Relaxed point defects in KBa3Sr4Ta4Ir4O24 (P-3m1)

Each is one defect in a periodic cell, named by the atoms that it adds and removes. Nearby atoms may have rearranged, and its site needn't be the most stable one. Unless it was free, the lattice is the bulk crystal's, which may come from another functional.

One O vacancy (Ba9Ir12K3O71Sr12Ta12, net moment 2.4 μB), relaxed in r2SCAN:
119
Lattice="0 0 -19.0642 8.5135 4.9153 -19.0642 8.5135 -4.9153 19.0642" pbc="T T T"
Sr 5.664 3.257 -31.411
O 8.522 3.261 -30.926
O 9.869 2.473 -28.6
O 7.064 4.061 -26.357
O 9.949 4.079 -26.322
O 8.513 3.383 -23.83
Ba 5.684 3.268 -23.745
Ir 8.537 4.9 -22.443
Sr 2.867 1.622 -21.608
Sr 8.543 1.63 -21.636
Sr 14.211 1.617 -21.636
O 10.036 4.03 -21.395
O 5.762 1.649 -21.275
O 11.454 1.647 -21.272
O 7.139 4.003 -21.272
Ta 5.698 3.265 -20.2
O 8.462 0.039 -19.069
O 2.778 0.058 -19.121
O 14.141 0.066 -19.117
O 9.852 2.466 -19.117
K 8.522 4.908 -19.057
O 6.985 2.504 -18.848
Ta 2.861 1.625 -17.916
Ta 8.529 1.638 -17.899
Ta 14.197 1.626 -17.899
O 4.288 0.801 -16.872
O 9.966 0.837 -16.825
O 15.609 0.781 -16.825
O 1.515 0.797 -16.727
O 7.237 0.768 -16.661
O 12.866 0.767 -16.715
O 8.606 3.22 -16.715
Sr 5.688 3.255 -16.519
Ir 0.012 0.006 -15.633
Ir 5.747 -0.041 -15.561
Ir 11.352 -0.013 -15.633
Ba 14.177 1.611 -14.365
Ba 8.531 1.663 -14.365
O 1.359 -0.756 -14.289
O 4.308 -0.801 -14.338
O 9.932 -0.762 -14.316
O 12.685 -0.799 -14.289
O 15.654 -0.77 -14.324
O 5.686 1.585 -14.338
O 11.332 1.574 -14.324
Ir 5.745 -0.04 -13.124
Ir 11.321 0.007 -13.005
Sr 2.849 -1.619 -12.347
Sr 8.539 -1.653 -12.171
O 5.718 -1.694 -11.927
O 7.164 0.81 -11.927
O 12.788 0.82 -11.861
O 11.336 -1.665 -11.849
O 4.24 0.829 -11.758
O 15.562 0.811 -11.819
O 9.916 0.863 -11.819
Ta 14.162 1.649 -10.753
Ta 8.49 1.657 -10.753
O 4.186 -2.396 -9.661
O 7.006 2.488 -9.661
O 7.05 -2.424 -9.583
O 9.85 -2.41 -9.622
Ba 5.649 0.015 -9.555
O 8.462 0.022 -9.583
O 12.703 -2.424 -9.53
O 2.775 0.042 -9.53
Ba 11.327 0.019 -9.534
O 14.144 0.048 -9.536
Ba 16.998 0.012 -9.534
Ta 2.812 -1.622 -8.352
Ta 8.484 -1.621 -8.352
Ta 14.162 -1.624 -8.352
O 4.216 -0.832 -7.294
O 7.098 -0.821 -7.278
O 9.876 -0.818 -7.288
O 12.793 -0.825 -7.258
O 5.666 1.68 -7.294
O 11.367 1.682 -7.293
Sr 2.839 1.638 -6.641
Sr 8.511 1.642 -6.641
Sr 14.185 1.639 -6.641
Ir 5.656 0.011 -6.116
Ir 11.334 0.012 -6.114
Ir 17.008 0.009 -6.114
O 5.667 -1.531 -4.766
O 11.336 -1.529 -4.767
O 6.997 0.773 -4.766
O 12.678 0.766 -4.765
Ba 2.85 -1.642 -4.681
Ba 8.521 -1.643 -4.681
O 4.336 0.773 -4.725
O 10.015 0.775 -4.724
O 15.688 0.77 -4.724
Ir 5.697 -0.012 -3.38
Ir 11.376 -0.013 -3.379
O 7.182 -0.87 -2.313
O 12.879 -0.876 -2.331
O 8.578 -3.262 -2.216
O 4.291 -0.899 -2.211
O 9.952 -0.883 -2.216
Ta 2.859 -1.652 -1.136
Ta 8.529 -1.648 -1.144
O 12.69 -2.435 -0.057
O 7.035 -2.433 -0.005
K 5.689 -0.008 0.013
K 11.362 -0.004 0.008
O 4.162 -2.385 0.216
O 9.84 -2.404 0.167
O 11.418 -1.71 2.337
O 5.791 -1.736 2.403
Sr 8.556 -1.663 2.394
Sr 2.863 -1.638 2.546
O 8.464 -3.305 4.748
Ba 11.337 -3.269 4.693
Ir 8.492 -4.893 6.059
O 9.948 -4.07 7.215
Ta 11.338 -3.269 8.331
O 8.484 -3.229 11.776
O 9.831 -4.138 14.297
